Relaxed structures: PbTiO3/KNb0.5Sb0.5O3 on KNb0.5Sb0.5O3(001)

Each layer is strained to the substrate's lattice, and an alloy is one ordered cell. In a superlattice, the layers' middles were held while the interfaces relaxed.

Bulk PbTiO3, strained in its (001) plane, started from a⁻a⁻c⁻ tilts (PbTiO3), relaxed in r2SCAN:
{"group": "C2/c", "cell": {"a": 9.61, "b": 5.629, "c": 5.629, "beta": 125.85}, "sites": [["O", "4e", 0, 0.2247, 0.25], ["O", "8f", 0.2362, 0.4998, 0.236], ["Pb", "4e", 0, 0.2529, 0.75], ["Ti", "4d", 0.25, 0.25, 0.5]]}

A superlattice of the two layers (11 K, 6 Nb, 72 O, 13 Pb, 5 Sb and 13 Ti atoms), relaxed in r2SCAN:
120
Lattice="5.629 0 0 0 5.629 0 -0.0005 0 47.188" pbc="T T T"
O 4.213 1.354 0.007
O 4.225 4.156 -0.002
Nb 5.623 0.108 0.072
Ti 2.814 2.96 0.084
K 2.813 0.026 2.002
K 0 2.838 2
O 2.806 2.814 2.003
O 0.01 5.611 2.019
Sb 0 0.001 4.004
O 1.404 1.406 3.983
O 4.225 1.406 3.977
Nb 2.813 2.819 3.973
O 1.406 4.225 3.99
O 4.222 4.225 3.984
K 2.815 0.002 5.973
O 5.627 0.001 5.975
K 0 2.815 5.973
O 2.816 2.813 5.976
Nb 0 0 7.954
O 1.407 1.407 7.954
O 4.222 1.407 7.954
Sb 2.814 2.814 7.954
O 1.407 4.222 7.954
O 4.222 4.222 7.954
O 0 0 9.942
K 2.814 0 9.942
K 0 2.815 9.943
O 2.814 2.814 9.943
Sb 0 0 11.931
O 1.407 1.407 11.931
O 4.221 1.407 11.931
Nb 2.814 2.814 11.931
O 1.407 4.222 11.931
O 4.221 4.222 11.931
O -0.001 0 13.92
K 2.814 0 13.92
K 0 2.814 13.919
O 2.814 2.815 13.919
Nb 0 0.003 15.898
O 1.406 1.409 15.899
O 4.222 1.409 15.902
Sb 2.814 2.817 15.9
O 1.405 4.225 15.9
O 4.223 4.225 15.903
O 0.004 0.008 17.892
K 0 2.822 17.881
O 2.809 2.818 17.877
K 2.814 5.623 17.879
O 1.409 1.414 19.879
O 4.22 1.414 19.865
Nb 2.817 2.789 19.873
O 1.417 4.241 19.886
O 4.212 4.241 19.87
Sb 0 5.627 19.87
O 5.606 0.016 21.835
O 2.829 2.891 21.832
K -0.001 2.782 21.899
Pb 2.821 5.44 22.022
O 1.426 1.45 23.809
Ti 2.81 2.642 23.827
O 1.431 4.313 23.788
O 4.197 4.32 23.831
Ti 0.004 5.5 23.804
O 4.213 1.462 23.859
Pb 0.003 2.539 25.747
O 0.056 0.098 25.756
O 2.76 2.928 25.764
Pb 2.801 5.362 25.765
O 4.24 1.484 27.654
Ti 2.827 2.662 27.716
O 4.21 4.293 27.666
Ti 5.615 5.474 27.715
O 1.398 1.489 27.773
O 1.416 4.301 27.783
O 5.517 0.083 29.661
Pb 0.014 2.62 29.662
O 2.926 2.892 29.662
Pb 2.798 5.435 29.669
O 1.405 1.409 31.502
O 1.408 4.223 31.502
Ti -0.001 0 31.61
Ti 2.814 2.814 31.61
O 4.22 1.406 31.718
O 4.223 4.22 31.718
O 0.143 0 33.557
Pb 2.829 0 33.557
O 2.67 2.814 33.557
Pb 5.614 2.815 33.557
O 4.22 1.406 35.396
O 4.223 4.22 35.396
Ti -0.001 0 35.504
Ti 2.814 2.814 35.504
O 1.405 1.409 35.612
O 1.408 4.223 35.612
Pb 2.799 0 37.452
O 5.485 0 37.452
Pb 0.014 2.814 37.452
O 2.958 2.815 37.452
O 1.414 1.324 39.313
O 1.396 4.14 39.314
Ti 5.614 0.125 39.382
Ti 2.83 2.943 39.4
O 4.218 1.344 39.469
O 4.226 4.16 39.468
Pb 2.803 0.269 41.343
O 2.733 2.696 41.348
Pb 0.016 3.07 41.344
O 0.078 5.514 41.347
Ti 0.001 0.143 43.271
O 1.418 1.318 43.333
O 4.208 1.313 43.256
Ti 2.81 2.968 43.323
O 1.39 4.138 43.334
O 4.243 4.131 43.262
Pb 2.808 0.269 45.228
O 2.854 2.695 45.242
Pb 5.613 3.052 45.235
O 5.596 5.518 45.246
O 1.418 1.35 47.163
O 1.406 4.155 47.159
